Relaxed crystal structures

Ti2P (P-62m), relaxed in r2SCAN:
{"group": "P-62m", "cell": {"a": 6.6, "c": 3.505}, "sites": [["Ti", "3f", 0.4079, 0, 0], ["Ti", "3g", 0.7462, 0, 0.5], ["P", "1a", 0, 0, 0], ["P", "2d", "1/3", "2/3", 0.5]]}

Zr2P (P-62m), relaxed in r2SCAN:
{"group": "P-62m", "cell": {"a": 7.165, "c": 3.775}, "sites": [["Zr", "3f", 0.4096, 0, 0], ["Zr", "3g", 0.7461, 0, 0.5], ["P", "1a", 0, 0, 0], ["P", "2d", "1/3", "2/3", 0.5]]}

Ti2P (Pnma), relaxed in r2SCAN:
{"group": "Pnma", "cell": {"a": 6.46, "b": 3.435, "c": 7.951}, "sites": [["Ti", "4c", 0.0393, 0.25, 0.1704], ["Ti", "4c", 0.1382, 0.25, 0.5635], ["P", "4c", 0.2521, 0.25, 0.8629]]}
